Relaxed structures from a DFT study of the Al-terminated θ-CuAl2(110) / one sheet of graphene / Al-terminated θ-CuAl2(110) junction

They can include metastable forms and reference structures, such as a clean host or a free molecule. Learned potentials proposed many of the starting structures, and made any amorphous part.

The stack (Al20C8Cu12), relaxed in r2SCAN+rVV10 under constraints:
40
Lattice="4.8491 0 0 -2.4246 4.244 0 0 0 39" pbc="T T F"
Al 2.425 2.892 6.5
Cu 1.212 0.77 7.255
Cu 3.637 0.77 7.255
Al 0 2.892 8.01
Al 0 0.002 9.361
Al 2.425 1.539 9.361
Al 0 2.892 10.712
Cu 1.212 0.771 11.441
Cu 3.637 0.771 11.441
Al 2.425 2.893 12.211
Al 2.425 0.028 13.519
Al 0 1.514 13.519
Al 2.425 2.894 14.965
Cu 1.212 0.772 15.624
Cu 3.637 0.772 15.624
Al 0 2.894 16.083
C 0 0.205 19.272
C 2.424 0.206 19.281
C 1.211 0.915 19.275
C 3.637 0.915 19.275
C -1.214 2.327 19.269
C 1.213 2.327 19.269
C 0 3.035 19.263
C 2.424 3.037 19.272
Al 2.424 0.345 22.462
Cu -1.213 2.467 22.921
Cu 1.212 2.467 22.921
Al -0.001 0.345 23.58
Al 2.424 1.724 25.026
Al -0.001 3.211 25.025
Al -0.001 0.346 26.334
Cu -1.213 2.468 27.103
Cu 1.211 2.468 27.103
Al 2.424 0.346 27.832
Al -0.001 1.7 29.183
Al 2.424 3.237 29.183
Al 2.424 0.346 30.535
Cu -1.213 2.468 31.29
Cu 1.212 2.468 31.29
Al -0.001 0.346 32.045

The stack (Al20C8Cu12), relaxed in r2SCAN+rVV10 under constraints:
40
Lattice="4.8491 0 0 -2.4246 4.244 0 0 0 39" pbc="T T F"
Al 2.425 2.892 6.5
Cu 1.212 0.77 7.255
Cu 3.637 0.77 7.255
Al 0 2.892 8.01
Al 0 0.002 9.361
Al 2.425 1.539 9.361
Al 0 2.892 10.712
Cu 1.212 0.77 11.441
Cu 3.637 0.77 11.441
Al 2.424 2.893 12.21
Al 2.424 0.026 13.518
Al -0.001 1.513 13.518
Al 2.423 2.892 14.963
Cu 1.211 0.77 15.622
Cu 3.636 0.77 15.624
Al -0.001 2.891 16.077
C -0.042 0.132 19.286
C 2.382 0.133 19.291
C 1.17 0.841 19.291
C 3.595 0.84 19.286
C -1.256 2.253 19.291
C 1.171 2.253 19.288
C -0.041 2.964 19.285
C 2.381 2.964 19.289
Al -1.316 2.326 22.498
Cu -0.104 0.203 22.953
Cu 2.32 0.203 22.951
Al 1.108 2.325 23.612
Al 3.532 0.947 25.057
Al -1.316 3.704 25.057
Al 1.108 2.324 26.366
Cu -0.105 0.203 27.134
Cu 2.32 0.203 27.134
Al -1.317 2.325 27.863
Al 1.108 0.971 29.214
Al 1.108 3.678 29.214
Al -1.317 2.325 30.565
Cu -0.105 0.203 31.32
Cu 2.32 0.203 31.32
Al 1.108 2.325 32.075

The stack (Al20C8Cu12), relaxed in r2SCAN+rVV10 under constraints:
40
Lattice="4.8491 0 0 -2.4246 4.244 0 0 0 39" pbc="T T F"
Al 2.425 2.892 6.5
Cu 1.212 0.77 7.255
Cu 3.637 0.77 7.255
Al 0 2.892 8.01
Al 0 0.002 9.361
Al 2.425 1.539 9.361
Al 0 2.892 10.712
Cu 1.213 0.77 11.441
Cu 3.637 0.77 11.441
Al 2.425 2.892 12.209
Al 2.426 0.027 13.518
Al 0.001 1.514 13.518
Al 2.426 2.892 14.962
Cu 1.214 0.77 15.622
Cu 3.638 0.77 15.624
Al 0.002 2.892 16.076
C 1.339 0.629 19.291
C 3.764 0.629 19.291
C 0.127 1.336 19.295
C 2.551 1.337 19.286
C 0.127 2.75 19.288
C 2.551 2.75 19.293
C -1.085 3.461 19.291
C 1.339 3.461 19.291
Al 2.586 2.853 22.504
Cu 1.373 0.73 22.957
Cu 3.798 0.731 22.957
Al 0.161 2.852 23.617
Al 2.586 1.474 25.062
Al -2.263 4.231 25.062
Al 0.162 2.852 26.37
Cu 1.374 0.73 27.139
Cu 3.798 0.73 27.139
Al 2.586 2.852 27.867
Al 0.162 1.499 29.219
Al 0.162 4.206 29.219
Al 2.586 2.852 30.57
Cu 1.374 0.73 31.325
Cu 3.799 0.73 31.325
Al 0.162 2.852 32.08

One of the parted halves (Al10C8Cu6), relaxed in r2SCAN+rVV10 with the first 7 atoms held:
24
Lattice="4.8491 0 0 -2.4246 4.244 0 0 0 39" pbc="T T F"
Al 2.425 2.892 6.5
Cu 1.212 0.77 7.255
Cu 3.637 0.77 7.255
Al 0 2.892 8.01
Al 0 0.002 9.361
Al 2.425 1.539 9.361
Al 0 2.892 10.712
Cu 1.213 0.77 11.441
Cu 3.637 0.77 11.441
Al 2.425 2.892 12.209
Al 2.425 0.026 13.519
Al 0.001 1.512 13.519
Al 2.426 2.891 14.962
Cu 1.214 0.769 15.624
Cu 3.638 0.769 15.624
Al 0.001 2.891 16.078
C 0.017 0.18 19.34
C 2.442 0.181 19.344
C 1.23 0.889 19.342
C 3.654 0.889 19.342
C -1.196 2.301 19.339
C 1.23 2.301 19.339
C 0.017 3.011 19.338
C 2.442 3.011 19.339

One of the parted halves (Al10Cu6), relaxed in r2SCAN+rVV10 with the first 7 atoms held:
16
Lattice="4.8491 0 0 -2.4246 4.244 0 0 0 39" pbc="T T F"
Al 2.424 0.346 27.832
Al -0.001 1.7 29.183
Al 2.424 3.237 29.183
Al 2.424 0.346 30.535
Cu -1.213 2.468 31.29
Cu 1.212 2.468 31.29
Al -0.001 0.346 32.045
Al 2.425 0.346 22.458
Cu -1.21 2.468 22.926
Cu 1.214 2.468 22.926
Al 0.002 0.346 23.597
Al 2.425 1.724 25.026
Al 0 3.212 25.026
Al -0.001 0.345 26.342
Cu -1.213 2.468 27.104
Cu 1.212 2.468 27.104
